Relaxed crystal structures

MgTi2Ir3 (P4/mmm), relaxed in r2SCAN:
{"group": "P4/mmm", "cell": {"a": 2.999, "c": 9.993}, "sites": [["Mg", "1a", 0, 0, 0], ["Ti", "2g", 0, 0, 0.3289], ["Ir", "1d", 0.5, 0.5, 0.5], ["Ir", "2h", 0.5, 0.5, 0.1793]]}
